Relaxed crystal structures

La36NbW5O72 (P-1), relaxed in r2SCAN:
{"group": "P-1", "cell": {"a": 12.355, "b": 12.356, "c": 14.315, "alpha": 79.29, "beta": 65.48, "gamma": 66.9}, "sites": [["La", "2i", 0.0039, 0.3033, 0.9172], ["La", "2i", 0.0329, 0.6392, 0.8149], ["La", "2i", 0.0695, 0.9292, 0.6983], ["La", "2i", 0.0958, 0.2383, 0.6362], ["La", "2i", 0.1344, 0.5268, 0.518], ["La", "2i", 0.1637, 0.8605, 0.4168], ["La", "2i", 0.1697, 0.4733, 0.2501], ["La", "2i", 0.1978, 0.8077, 0.1472], ["La", "2i", 0.2356, 0.0941, 0.0301], ["La", "2i", 0.2616, 0.405, 0.9704], ["La", "2i", 0.299, 0.6943, 0.8533], ["La", "2i", 0.3285, 0.028, 0.7516], ["La", "2i", 0.3367, 0.6396, 0.5834], ["La", "2i", 0.366, 0.9733, 0.4821], ["La", "2i", 0.4049, 0.2616, 0.3629], ["La", "2i", 0.4293, 0.5715, 0.303], ["La", "2i", 0.4674, 0.86, 0.1845], ["La", "2i", 0.496, 0.1941, 0.0834], ["Nb", "1a", 0, 0, 0], ["W", "1e", 0.5, 0.5, 0], ["W", "2i", 0.1667, 0.1668, 0.3334], ["W", "2i", 0.3336, 0.3334, 0.6664], ["O", "2i", 0.0138, 0.5722, 0.4098], ["O", "2i", 0.0352, 0.1014, 0.4175], ["O", "2i", 0.0446, 0.0097, 0.1188], ["O", "2i", 0.0459, 0.8688, 0.3226], ["O", "2i", 0.0467, 0.3283, 0.3467], ["O", "2i", 0.0822, 0.4869, 0.1275], ["O", "2i", 0.084, 0.6796, 0.2071], ["O", "2i", 0.12, 0.2976, 0.013], ["O", "2i", 0.1234, 0.8318, 0.9902], ["O", "2i", 0.1279, 0.1574, 0.2178], ["O", "2i", 0.1354, 0.0708, 0.9143], ["O", "2i", 0.1524, 0.5935, 0.9232], ["O", "2i", 0.1804, 0.7389, 0.7429], ["O", "2i", 0.2017, 0.2691, 0.7499], ["O", "2i", 0.2066, 0.177, 0.4493], ["O", "2i", 0.213, 0.0364, 0.6546], ["O", "2i", 0.2136, 0.4952, 0.6783], ["O", "2i", 0.2487, 0.6537, 0.4604], ["O", "2i", 0.2519, 0.8462, 0.5395], ["O", "2i", 0.2867, 0.0056, 0.3209], ["O", "2i", 0.2871, 0.4639, 0.3454], ["O", "2i", 0.295, 0.3234, 0.55], ["O", "2i", 0.2984, 0.2326, 0.2494], ["O", "2i", 0.3196, 0.7613, 0.2576], ["O", "2i", 0.3484, 0.9049, 0.0759], ["O", "2i", 0.3677, 0.4353, 0.0845], ["O", "2i", 0.3723, 0.3441, 0.7823], ["O", "2i", 0.3796, 0.2036, 0.9874], ["O", "2i", 0.3811, 0.6613, 0.0124], ["O", "2i", 0.4151, 0.8205, 0.7941], ["O", "2i", 0.4197, 0.0122, 0.8727], ["O", "2i", 0.4534, 0.1725, 0.6539], ["O", "2i", 0.4536, 0.6305, 0.679], ["O", "2i", 0.4602, 0.4899, 0.8844], ["O", "2i", 0.4654, 0.3993, 0.5825], ["O", "2i", 0.4859, 0.9277, 0.5905]]}

La36W5SbO72 (P-1), relaxed in r2SCAN:
{"group": "P-1", "cell": {"a": 12.362, "b": 12.362, "c": 14.318, "alpha": 79.3, "beta": 65.45, "gamma": 66.89}, "sites": [["La", "2i", 0.0033, 0.3059, 0.9168], ["La", "2i", 0.0326, 0.6402, 0.815], ["La", "2i", 0.0706, 0.9288, 0.6968], ["La", "2i", 0.0951, 0.2385, 0.637], ["La", "2i", 0.1339, 0.5267, 0.5179], ["La", "2i", 0.1635, 0.8603, 0.4165], ["La", "2i", 0.1717, 0.4723, 0.2482], ["La", "2i", 0.2015, 0.8052, 0.1468], ["La", "2i", 0.2379, 0.0949, 0.0297], ["La", "2i", 0.263, 0.4058, 0.9694], ["La", "2i", 0.3013, 0.6937, 0.852], ["La", "2i", 0.3302, 0.0272, 0.7498], ["La", "2i", 0.3364, 0.6395, 0.5829], ["La", "2i", 0.3658, 0.9732, 0.4819], ["La", "2i", 0.4043, 0.2616, 0.3635], ["La", "2i", 0.4303, 0.5705, 0.3016], ["La", "2i", 0.4676, 0.8601, 0.1849], ["La", "2i", 0.4956, 0.1951, 0.0833], ["W", "1a", 0, 0, 0], ["W", "2i", 0.1665, 0.1664, 0.3336], ["W", "2i", 0.3331, 0.3334, 0.6664], ["Sb", "1e", 0.5, 0.5, 0], ["O", "2i", 0.014, 0.5723, 0.4095], ["O", "2i", 0.0348, 0.1006, 0.4176], ["O", "2i", 0.0397, 0.0102, 0.1156], ["O", "2i", 0.0465, 0.8693, 0.3211], ["O", "2i", 0.0468, 0.3273, 0.3461], ["O", "2i", 0.0802, 0.4877, 0.1272], ["O", "2i", 0.0847, 0.6797, 0.2061], ["O", "2i", 0.1193, 0.8389, 0.9873], ["O", "2i", 0.1197, 0.296, 0.0128], ["O", "2i", 0.1276, 0.1557, 0.2178], ["O", "2i", 0.1319, 0.065, 0.9155], ["O", "2i", 0.1518, 0.5952, 0.9235], ["O", "2i", 0.1799, 0.739, 0.7418], ["O", "2i", 0.2014, 0.2677, 0.7506], ["O", "2i", 0.2053, 0.1765, 0.4498], ["O", "2i", 0.2128, 0.0362, 0.6545], ["O", "2i", 0.2132, 0.4945, 0.6788], ["O", "2i", 0.2481, 0.6538, 0.4605], ["O", "2i", 0.2514, 0.8464, 0.5394], ["O", "2i", 0.2867, 0.0048, 0.3214], ["O", "2i", 0.2869, 0.4634, 0.3457], ["O", "2i", 0.2935, 0.3229, 0.5507], ["O", "2i", 0.2983, 0.2309, 0.2499], ["O", "2i", 0.3196, 0.7611, 0.2573], ["O", "2i", 0.3477, 0.9066, 0.0766], ["O", "2i", 0.3644, 0.4295, 0.0862], ["O", "2i", 0.3718, 0.3431, 0.7822], ["O", "2i", 0.376, 0.6682, 0.0102], ["O", "2i", 0.3793, 0.2026, 0.9873], ["O", "2i", 0.4157, 0.8211, 0.793], ["O", "2i", 0.4173, 0.0141, 0.8723], ["O", "2i", 0.4532, 0.172, 0.6534], ["O", "2i", 0.4538, 0.6315, 0.6773], ["O", "2i", 0.4561, 0.4898, 0.8809], ["O", "2i", 0.4646, 0.3987, 0.5825], ["O", "2i", 0.4863, 0.9278, 0.5902]]}

La36W5O66(SO6) (P-1), relaxed in r2SCAN:
{"group": "P-1", "cell": {"a": 12.323, "b": 12.324, "c": 14.279, "alpha": 65.48, "beta": 79.29, "gamma": 66.91}, "sites": [["La", "2i", 0.0264, 0.6343, 0.5182], ["La", "2i", 0.0265, 0.33, 0.7507], ["La", "2i", 0.0715, 0.9289, 0.3025], ["La", "2i", 0.0944, 0.2385, 0.03], ["La", "2i", 0.1386, 0.5325, 0.8163], ["La", "2i", 0.1398, 0.836, 0.5837], ["La", "2i", 0.1984, 0.4973, 0.0825], ["La", "2i", 0.1982, 0.7976, 0.852], ["La", "2i", 0.2386, 0.0953, 0.6374], ["La", "2i", 0.2617, 0.4055, 0.3629], ["La", "2i", 0.3072, 0.0038, 0.9173], ["La", "2i", 0.3095, 0.6977, 0.1466], ["La", "2i", 0.3604, 0.9682, 0.1843], ["La", "2i", 0.3606, 0.6636, 0.4163], ["La", "2i", 0.4053, 0.266, 0.9705], ["La", "2i", 0.4282, 0.5723, 0.6999], ["La", "2i", 0.4733, 0.8664, 0.4815], ["La", "2i", 0.4746, 0.1742, 0.2475], ["W", "1a", 0, 0, 0], ["W", "2i", 0.1678, 0.1669, 0.333], ["W", "2i", 0.3336, 0.3343, 0.667], ["S", "1e", 0.5, 0.5, 0], ["O", "2i", 0.0064, 0.2877, 0.3204], ["O", "2i", 0.0102, 0.0394, 0.1157], ["O", "2i", 0.0117, 0.4183, 0.8733], ["O", "2i", 0.0366, 0.2127, 0.6544], ["O", "2i", 0.0666, 0.1309, 0.9158], ["O", "2i", 0.0722, 0.5145, 0.4094], ["O", "2i", 0.0971, 0.6529, 0.9248], ["O", "2i", 0.1023, 0.0355, 0.4177], ["O", "2i", 0.1315, 0.9521, 0.6805], ["O", "2i", 0.1538, 0.7486, 0.4604], ["O", "2i", 0.1562, 0.1283, 0.2171], ["O", "2i", 0.1619, 0.8781, 0.013], ["O", "2i", 0.172, 0.4539, 0.6555], ["O", "2i", 0.1785, 0.2071, 0.4485], ["O", "2i", 0.18, 0.5864, 0.2057], ["O", "2i", 0.202, 0.3802, 0.989], ["O", "2i", 0.2348, 0.299, 0.2476], ["O", "2i", 0.2377, 0.681, 0.7427], ["O", "2i", 0.2612, 0.8198, 0.2566], ["O", "2i", 0.2683, 0.2021, 0.7519], ["O", "2i", 0.297, 0.1213, 0.0122], ["O", "2i", 0.3203, 0.9165, 0.7939], ["O", "2i", 0.3225, 0.2953, 0.5512], ["O", "2i", 0.3288, 0.0471, 0.3452], ["O", "2i", 0.3452, 0.3739, 0.7835], ["O", "2i", 0.3468, 0.7505, 0.5407], ["O", "2i", 0.3564, 0.6095, 0.9858], ["O", "2i", 0.3715, 0.547, 0.3191], ["O", "2i", 0.3989, 0.4656, 0.583], ["O", "2i", 0.4073, 0.8472, 0.0764], ["O", "2i", 0.4286, 0.9841, 0.5919], ["O", "2i", 0.4433, 0.3813, 0.0775], ["O", "2i", 0.4634, 0.2872, 0.3465], ["O", "2i", 0.4858, 0.0855, 0.1267], ["O", "2i", 0.4889, 0.4684, 0.8949], ["O", "2i", 0.4948, 0.2133, 0.6795]]}

La36TaW5O72 (P-1), relaxed in r2SCAN:
{"group": "P-1", "cell": {"a": 12.356, "b": 12.356, "c": 14.315, "alpha": 79.29, "beta": 65.48, "gamma": 66.9}, "sites": [["La", "2i", 0.0039, 0.3035, 0.9171], ["La", "2i", 0.0328, 0.6392, 0.815], ["La", "2i", 0.0695, 0.9292, 0.6984], ["La", "2i", 0.0958, 0.2383, 0.6362], ["La", "2i", 0.1344, 0.5268, 0.518], ["La", "2i", 0.1637, 0.8605, 0.4169], ["La", "2i", 0.1697, 0.4733, 0.2501], ["La", "2i", 0.1978, 0.8076, 0.1473], ["La", "2i", 0.2358, 0.0941, 0.0301], ["La", "2i", 0.2617, 0.405, 0.9704], ["La", "2i", 0.2989, 0.6944, 0.8534], ["La", "2i", 0.3284, 0.028, 0.7517], ["La", "2i", 0.3367, 0.6397, 0.5835], ["La", "2i", 0.366, 0.9733, 0.4821], ["La", "2i", 0.4049, 0.2615, 0.3629], ["La", "2i", 0.4293, 0.5714, 0.303], ["La", "2i", 0.4674, 0.86, 0.1846], ["La", "2i", 0.4961, 0.1941, 0.0834], ["Ta", "1a", 0, 0, 0], ["W", "1e", 0.5, 0.5, 0], ["W", "2i", 0.1667, 0.1668, 0.3334], ["W", "2i", 0.3336, 0.3335, 0.6664], ["O", "2i", 0.0138, 0.5722, 0.4098], ["O", "2i", 0.0353, 0.1014, 0.4175], ["O", "2i", 0.0441, 0.0098, 0.1188], ["O", "2i", 0.046, 0.8688, 0.3225], ["O", "2i", 0.0467, 0.3282, 0.3466], ["O", "2i", 0.0823, 0.4868, 0.1275], ["O", "2i", 0.0841, 0.6795, 0.207], ["O", "2i", 0.1201, 0.2975, 0.0129], ["O", "2i", 0.1233, 0.8321, 0.9899], ["O", "2i", 0.1279, 0.1573, 0.2177], ["O", "2i", 0.1354, 0.0703, 0.9143], ["O", "2i", 0.1524, 0.5935, 0.9233], ["O", "2i", 0.1804, 0.7389, 0.7429], ["O", "2i", 0.2017, 0.269, 0.7499], ["O", "2i", 0.2066, 0.1771, 0.4493], ["O", "2i", 0.213, 0.0364, 0.6546], ["O", "2i", 0.2135, 0.4952, 0.6784], ["O", "2i", 0.2487, 0.6537, 0.4604], ["O", "2i", 0.2519, 0.8462, 0.5395], ["O", "2i", 0.2868, 0.0056, 0.3209], ["O", "2i", 0.2871, 0.4639, 0.3454], ["O", "2i", 0.2949, 0.3234, 0.5501], ["O", "2i", 0.2985, 0.2326, 0.2494], ["O", "2i", 0.3197, 0.7613, 0.2577], ["O", "2i", 0.3483, 0.9049, 0.076], ["O", "2i", 0.3678, 0.4352, 0.0845], ["O", "2i", 0.3723, 0.3441, 0.7824], ["O", "2i", 0.3797, 0.2036, 0.9874], ["O", "2i", 0.381, 0.6613, 0.0125], ["O", "2i", 0.4151, 0.8204, 0.7941], ["O", "2i", 0.4197, 0.0122, 0.8727], ["O", "2i", 0.4534, 0.1725, 0.6539], ["O", "2i", 0.4536, 0.6305, 0.6789], ["O", "2i", 0.4602, 0.4899, 0.8844], ["O", "2i", 0.4653, 0.3993, 0.5825], ["O", "2i", 0.4859, 0.9277, 0.5905]]}

La36W5TeO72 (P-1), relaxed in r2SCAN:
{"group": "P-1", "cell": {"a": 12.361, "b": 12.361, "c": 14.32, "alpha": 79.29, "beta": 65.47, "gamma": 66.9}, "sites": [["La", "2i", 0.0022, 0.3065, 0.917], ["La", "2i", 0.0325, 0.6402, 0.8151], ["La", "2i", 0.0713, 0.9288, 0.6961], ["La", "2i", 0.0952, 0.2382, 0.6368], ["La", "2i", 0.1339, 0.5268, 0.5179], ["La", "2i", 0.1639, 0.8601, 0.4165], ["La", "2i", 0.1697, 0.4735, 0.25], ["La", "2i", 0.1997, 0.8062, 0.1491], ["La", "2i", 0.2375, 0.0951, 0.0298], ["La", "2i", 0.2604, 0.4047, 0.9695], ["La", "2i", 0.2995, 0.6952, 0.8504], ["La", "2i", 0.3302, 0.0274, 0.7497], ["La", "2i", 0.3364, 0.6398, 0.5831], ["La", "2i", 0.3661, 0.9732, 0.4821], ["La", "2i", 0.4049, 0.2617, 0.3628], ["La", "2i", 0.4283, 0.5712, 0.3036], ["La", "2i", 0.4678, 0.8593, 0.1843], ["La", "2i", 0.4962, 0.1917, 0.084], ["W", "1a", 0, 0, 0], ["W", "2i", 0.1667, 0.1665, 0.3334], ["W", "2i", 0.3332, 0.3335, 0.6665], ["Te", "1e", 0.5, 0.5, 0], ["O", "2i", 0.0139, 0.5723, 0.4094], ["O", "2i", 0.0351, 0.1012, 0.4176], ["O", "2i", 0.0389, 0.0105, 0.1159], ["O", "2i", 0.0468, 0.3277, 0.346], ["O", "2i", 0.0466, 0.8695, 0.3212], ["O", "2i", 0.0818, 0.4869, 0.1271], ["O", "2i", 0.0847, 0.6799, 0.2064], ["O", "2i", 0.1193, 0.2965, 0.0125], ["O", "2i", 0.1203, 0.8389, 0.9874], ["O", "2i", 0.1275, 0.1561, 0.2176], ["O", "2i", 0.1315, 0.0655, 0.9158], ["O", "2i", 0.1528, 0.5947, 0.9233], ["O", "2i", 0.1801, 0.7392, 0.7419], ["O", "2i", 0.2014, 0.2684, 0.7509], ["O", "2i", 0.206, 0.1769, 0.4491], ["O", "2i", 0.213, 0.0364, 0.6544], ["O", "2i", 0.2133, 0.4947, 0.6789], ["O", "2i", 0.2486, 0.6535, 0.4604], ["O", "2i", 0.2516, 0.8465, 0.5392], ["O", "2i", 0.2869, 0.0054, 0.3205], ["O", "2i", 0.2867, 0.4636, 0.3458], ["O", "2i", 0.2943, 0.3229, 0.5507], ["O", "2i", 0.2983, 0.232, 0.2491], ["O", "2i", 0.3193, 0.761, 0.2575], ["O", "2i", 0.3475, 0.9057, 0.076], ["O", "2i", 0.368, 0.4337, 0.0849], ["O", "2i", 0.3722, 0.3441, 0.7824], ["O", "2i", 0.379, 0.2031, 0.9881], ["O", "2i", 0.3789, 0.6621, 0.0123], ["O", "2i", 0.415, 0.8211, 0.7938], ["O", "2i", 0.4174, 0.0144, 0.8726], ["O", "2i", 0.4532, 0.1723, 0.6541], ["O", "2i", 0.4534, 0.6307, 0.6787], ["O", "2i", 0.4604, 0.489, 0.8837], ["O", "2i", 0.4649, 0.3989, 0.5825], ["O", "2i", 0.4861, 0.9277, 0.5905]]}

La6WO12 (R-3), relaxed in HSEsol:
{"group": "R-3", "cell": {"a": 10.199, "c": 9.839}, "sites": [["La", "18f", 0.0478, 0.7916, 0.6482], ["W", "3a", 0, 0, 0], ["O", "18f", 0.038, 0.81, 0.405], ["O", "18f", 0.0398, 0.8645, 0.8939]]}

La36W5MoO72 (P-1), relaxed in r2SCAN:
{"group": "P-1", "cell": {"a": 12.35, "b": 12.35, "c": 14.314, "alpha": 65.51, "beta": 79.27, "gamma": 66.91}, "sites": [["La", "2i", 0.0267, 0.3304, 0.7499], ["La", "2i", 0.0267, 0.6341, 0.5178], ["La", "2i", 0.0716, 0.9285, 0.3036], ["La", "2i", 0.0951, 0.2383, 0.0297], ["La", "2i", 0.1397, 0.5328, 0.8155], ["La", "2i", 0.1397, 0.8364, 0.5834], ["La", "2i", 0.1934, 0.8009, 0.8511], ["La", "2i", 0.1939, 0.4972, 0.0831], ["La", "2i", 0.2382, 0.0953, 0.6369], ["La", "2i", 0.2619, 0.4048, 0.3631], ["La", "2i", 0.3065, 0.0031, 0.9167], ["La", "2i", 0.307, 0.6991, 0.1486], ["La", "2i", 0.3602, 0.6638, 0.4165], ["La", "2i", 0.3601, 0.9674, 0.1844], ["La", "2i", 0.4049, 0.2623, 0.9704], ["La", "2i", 0.4284, 0.5715, 0.6963], ["La", "2i", 0.4732, 0.1696, 0.2501], ["La", "2i", 0.4733, 0.8659, 0.4822], ["W", "1a", 0, 0, 0], ["W", "2i", 0.1667, 0.1667, 0.3333], ["W", "2i", 0.3333, 0.3334, 0.6667], ["Mo", "1e", 0.5, 0.5, 0], ["O", "2i", 0.0054, 0.2866, 0.3209], ["O", "2i", 0.0104, 0.0392, 0.1159], ["O", "2i", 0.0128, 0.4183, 0.8728], ["O", "2i", 0.0363, 0.2131, 0.6545], ["O", "2i", 0.0654, 0.1318, 0.9158], ["O", "2i", 0.0723, 0.5139, 0.4094], ["O", "2i", 0.0945, 0.6528, 0.9239], ["O", "2i", 0.1013, 0.0349, 0.4175], ["O", "2i", 0.1304, 0.9536, 0.6789], ["O", "2i", 0.1537, 0.7485, 0.4604], ["O", "2i", 0.1563, 0.1275, 0.2174], ["O", "2i", 0.1613, 0.88, 0.0125], ["O", "2i", 0.172, 0.4533, 0.6542], ["O", "2i", 0.1771, 0.2058, 0.4492], ["O", "2i", 0.1799, 0.5848, 0.2062], ["O", "2i", 0.2028, 0.3799, 0.9878], ["O", "2i", 0.2321, 0.2984, 0.2492], ["O", "2i", 0.2389, 0.6807, 0.7427], ["O", "2i", 0.2611, 0.8193, 0.2571], ["O", "2i", 0.2679, 0.2016, 0.7508], ["O", "2i", 0.2971, 0.1204, 0.0121], ["O", "2i", 0.3203, 0.9153, 0.7938], ["O", "2i", 0.323, 0.2942, 0.5508], ["O", "2i", 0.328, 0.0466, 0.3459], ["O", "2i", 0.3387, 0.6201, 0.9877], ["O", "2i", 0.3437, 0.3726, 0.7825], ["O", "2i", 0.3464, 0.7514, 0.5395], ["O", "2i", 0.3698, 0.5464, 0.3211], ["O", "2i", 0.3987, 0.4651, 0.5825], ["O", "2i", 0.4058, 0.8474, 0.076], ["O", "2i", 0.4277, 0.986, 0.5906], ["O", "2i", 0.4343, 0.3685, 0.0841], ["O", "2i", 0.4638, 0.2869, 0.3455], ["O", "2i", 0.4869, 0.082, 0.1272], ["O", "2i", 0.4895, 0.4606, 0.8843], ["O", "2i", 0.4946, 0.2133, 0.6792]]}

La36W5AsO72 (P-1), relaxed in r2SCAN:
{"group": "P-1", "cell": {"a": 12.337, "b": 12.347, "c": 14.314, "alpha": 65.42, "beta": 79.35, "gamma": 66.95}, "sites": [["La", "2i", 0.0273, 0.3304, 0.7501], ["La", "2i", 0.0267, 0.6342, 0.5178], ["La", "2i", 0.0709, 0.9293, 0.304], ["La", "2i", 0.0946, 0.239, 0.0296], ["La", "2i", 0.1397, 0.5327, 0.816], ["La", "2i", 0.1401, 0.8359, 0.5838], ["La", "2i", 0.1951, 0.8002, 0.8513], ["La", "2i", 0.1968, 0.4958, 0.0837], ["La", "2i", 0.2387, 0.0954, 0.6374], ["La", "2i", 0.2615, 0.405, 0.3632], ["La", "2i", 0.3041, 0.7019, 0.1502], ["La", "2i", 0.3071, 0.0034, 0.9174], ["La", "2i", 0.36, 0.9686, 0.1847], ["La", "2i", 0.3607, 0.6637, 0.4171], ["La", "2i", 0.4057, 0.2641, 0.9705], ["La", "2i", 0.429, 0.5717, 0.6973], ["La", "2i", 0.4732, 0.8671, 0.4817], ["La", "2i", 0.4739, 0.1746, 0.2467], ["W", "1a", 0, 0, 0], ["W", "2i", 0.1669, 0.1668, 0.3334], ["W", "2i", 0.3337, 0.3337, 0.667], ["As", "1e", 0.5, 0.5, 0], ["O", "2i", 0.0051, 0.2869, 0.3209], ["O", "2i", 0.0099, 0.0389, 0.116], ["O", "2i", 0.0132, 0.4183, 0.8726], ["O", "2i", 0.0365, 0.2127, 0.6547], ["O", "2i", 0.0659, 0.1314, 0.9161], ["O", "2i", 0.0721, 0.5142, 0.4095], ["O", "2i", 0.0964, 0.6526, 0.9247], ["O", "2i", 0.1016, 0.035, 0.418], ["O", "2i", 0.1311, 0.9528, 0.6795], ["O", "2i", 0.1537, 0.7488, 0.4608], ["O", "2i", 0.1553, 0.1285, 0.2176], ["O", "2i", 0.1615, 0.8791, 0.0132], ["O", "2i", 0.1724, 0.4537, 0.6544], ["O", "2i", 0.1773, 0.2064, 0.4492], ["O", "2i", 0.1792, 0.5858, 0.2063], ["O", "2i", 0.2026, 0.38, 0.9882], ["O", "2i", 0.2323, 0.2991, 0.249], ["O", "2i", 0.2395, 0.6807, 0.7431], ["O", "2i", 0.2605, 0.8206, 0.2579], ["O", "2i", 0.2685, 0.2021, 0.7516], ["O", "2i", 0.2962, 0.1206, 0.0128], ["O", "2i", 0.3198, 0.9163, 0.7941], ["O", "2i", 0.3227, 0.2947, 0.5513], ["O", "2i", 0.3279, 0.0475, 0.3454], ["O", "2i", 0.3448, 0.3738, 0.7825], ["O", "2i", 0.3464, 0.6179, 0.987], ["O", "2i", 0.3468, 0.7509, 0.5402], ["O", "2i", 0.3697, 0.5475, 0.3207], ["O", "2i", 0.3994, 0.4654, 0.5826], ["O", "2i", 0.4059, 0.8475, 0.077], ["O", "2i", 0.4278, 0.9848, 0.5913], ["O", "2i", 0.4346, 0.3729, 0.0813], ["O", "2i", 0.4631, 0.2872, 0.3465], ["O", "2i", 0.4868, 0.0831, 0.1269], ["O", "2i", 0.4916, 0.4632, 0.8881], ["O", "2i", 0.4949, 0.2135, 0.6794]]}

La36CrW5O72 (P-1), relaxed in r2SCAN:
{"group": "P-1", "cell": {"a": 12.333, "b": 12.333, "c": 14.297, "alpha": 65.54, "beta": 79.26, "gamma": 66.92}, "sites": [["La", "2i", 0.0264, 0.3288, 0.7507], ["La", "2i", 0.0267, 0.634, 0.5181], ["La", "2i", 0.0721, 0.9281, 0.3025], ["La", "2i", 0.0948, 0.2351, 0.0289], ["La", "2i", 0.1396, 0.5324, 0.816], ["La", "2i", 0.1396, 0.8363, 0.5838], ["La", "2i", 0.1906, 0.8025, 0.8528], ["La", "2i", 0.1932, 0.4963, 0.0831], ["La", "2i", 0.238, 0.0949, 0.6369], ["La", "2i", 0.2617, 0.4044, 0.3629], ["La", "2i", 0.3028, 0.0022, 0.9177], ["La", "2i", 0.3051, 0.6998, 0.1486], ["La", "2i", 0.3605, 0.6635, 0.4166], ["La", "2i", 0.3612, 0.967, 0.1842], ["La", "2i", 0.4051, 0.2612, 0.9703], ["La", "2i", 0.4282, 0.5716, 0.6971], ["La", "2i", 0.4734, 0.8658, 0.482], ["La", "2i", 0.4738, 0.1696, 0.2496], ["Cr", "1a", 0, 0, 0], ["W", "1e", 0.5, 0.5, 0], ["W", "2i", 0.1667, 0.1662, 0.333], ["W", "2i", 0.3327, 0.3332, 0.667], ["O", "2i", 0.0054, 0.2866, 0.3205], ["O", "2i", 0.0111, 0.0362, 0.1119], ["O", "2i", 0.0135, 0.4166, 0.8729], ["O", "2i", 0.0362, 0.2129, 0.6542], ["O", "2i", 0.0628, 0.127, 0.918], ["O", "2i", 0.0719, 0.5147, 0.409], ["O", "2i", 0.0934, 0.6526, 0.9243], ["O", "2i", 0.1013, 0.0346, 0.4174], ["O", "2i", 0.1292, 0.9535, 0.6799], ["O", "2i", 0.1536, 0.7489, 0.4601], ["O", "2i", 0.1548, 0.8833, 0.0131], ["O", "2i", 0.1559, 0.1267, 0.2171], ["O", "2i", 0.1716, 0.4534, 0.6545], ["O", "2i", 0.1772, 0.2055, 0.449], ["O", "2i", 0.1796, 0.5841, 0.2062], ["O", "2i", 0.2024, 0.3785, 0.9882], ["O", "2i", 0.2322, 0.2981, 0.2488], ["O", "2i", 0.2386, 0.681, 0.7438], ["O", "2i", 0.2618, 0.819, 0.2573], ["O", "2i", 0.2668, 0.2014, 0.7514], ["O", "2i", 0.2977, 0.1194, 0.012], ["O", "2i", 0.3195, 0.9146, 0.794], ["O", "2i", 0.3223, 0.2938, 0.5511], ["O", "2i", 0.3283, 0.0463, 0.3452], ["O", "2i", 0.3383, 0.6206, 0.9874], ["O", "2i", 0.3436, 0.3722, 0.7829], ["O", "2i", 0.3462, 0.7514, 0.5398], ["O", "2i", 0.3694, 0.5467, 0.3206], ["O", "2i", 0.3983, 0.465, 0.5826], ["O", "2i", 0.4044, 0.8469, 0.0758], ["O", "2i", 0.4276, 0.9859, 0.5906], ["O", "2i", 0.4342, 0.3684, 0.0841], ["O", "2i", 0.4637, 0.2869, 0.3455], ["O", "2i", 0.4887, 0.081, 0.1268], ["O", "2i", 0.4898, 0.4607, 0.8842], ["O", "2i", 0.4943, 0.2131, 0.6791]]}

La36W5SeO72 (P-1), relaxed in r2SCAN:
{"group": "P-1", "cell": {"a": 12.342, "b": 12.342, "c": 14.299, "alpha": 79.29, "beta": 65.49, "gamma": 66.91}, "sites": [["La", "2i", 0.003, 0.3069, 0.9171], ["La", "2i", 0.0321, 0.6399, 0.8154], ["La", "2i", 0.0713, 0.9286, 0.6968], ["La", "2i", 0.0954, 0.2384, 0.6371], ["La", "2i", 0.1337, 0.5268, 0.5183], ["La", "2i", 0.1639, 0.8602, 0.4164], ["La", "2i", 0.1719, 0.4742, 0.2488], ["La", "2i", 0.2009, 0.804, 0.1487], ["La", "2i", 0.238, 0.0947, 0.0299], ["La", "2i", 0.2634, 0.4049, 0.97], ["La", "2i", 0.3009, 0.6927, 0.852], ["La", "2i", 0.3301, 0.027, 0.7502], ["La", "2i", 0.3364, 0.6395, 0.5835], ["La", "2i", 0.3659, 0.9734, 0.482], ["La", "2i", 0.4053, 0.2617, 0.3628], ["La", "2i", 0.4278, 0.5716, 0.3019], ["La", "2i", 0.4676, 0.8604, 0.184], ["La", "2i", 0.4968, 0.1952, 0.0832], ["W", "1a", 0, 0, 0], ["W", "2i", 0.1668, 0.1672, 0.3331], ["W", "2i", 0.3338, 0.3335, 0.6668], ["Se", "1e", 0.5, 0.5, 0], ["O", "2i", 0.0149, 0.5719, 0.4088], ["O", "2i", 0.0353, 0.1018, 0.4176], ["O", "2i", 0.0391, 0.0104, 0.1158], ["O", "2i", 0.047, 0.3283, 0.3455], ["O", "2i", 0.0472, 0.869, 0.3204], ["O", "2i", 0.0839, 0.4863, 0.1269], ["O", "2i", 0.0838, 0.6799, 0.2064], ["O", "2i", 0.1203, 0.2967, 0.0124], ["O", "2i", 0.1212, 0.8384, 0.9873], ["O", "2i", 0.128, 0.1562, 0.2173], ["O", "2i", 0.1312, 0.0661, 0.9158], ["O", "2i", 0.1528, 0.5936, 0.9235], ["O", "2i", 0.1802, 0.739, 0.7427], ["O", "2i", 0.2018, 0.2684, 0.7514], ["O", "2i", 0.2066, 0.1777, 0.4488], ["O", "2i", 0.2129, 0.0365, 0.6544], ["O", "2i", 0.2133, 0.4948, 0.6792], ["O", "2i", 0.249, 0.6534, 0.4599], ["O", "2i", 0.2515, 0.8464, 0.5394], ["O", "2i", 0.2873, 0.006, 0.3204], ["O", "2i", 0.2868, 0.4635, 0.3464], ["O", "2i", 0.2949, 0.3227, 0.551], ["O", "2i", 0.2987, 0.2336, 0.2483], ["O", "2i", 0.319, 0.7618, 0.2576], ["O", "2i", 0.3472, 0.9042, 0.0755], ["O", "2i", 0.3733, 0.3447, 0.7829], ["O", "2i", 0.3745, 0.4381, 0.0817], ["O", "2i", 0.3796, 0.2025, 0.9886], ["O", "2i", 0.3839, 0.6531, 0.0134], ["O", "2i", 0.4142, 0.8206, 0.7941], ["O", "2i", 0.4179, 0.013, 0.8729], ["O", "2i", 0.4531, 0.6294, 0.6799], ["O", "2i", 0.4536, 0.1721, 0.6548], ["O", "2i", 0.4653, 0.3989, 0.5827], ["O", "2i", 0.4646, 0.4884, 0.889], ["O", "2i", 0.4859, 0.9277, 0.5906]]}
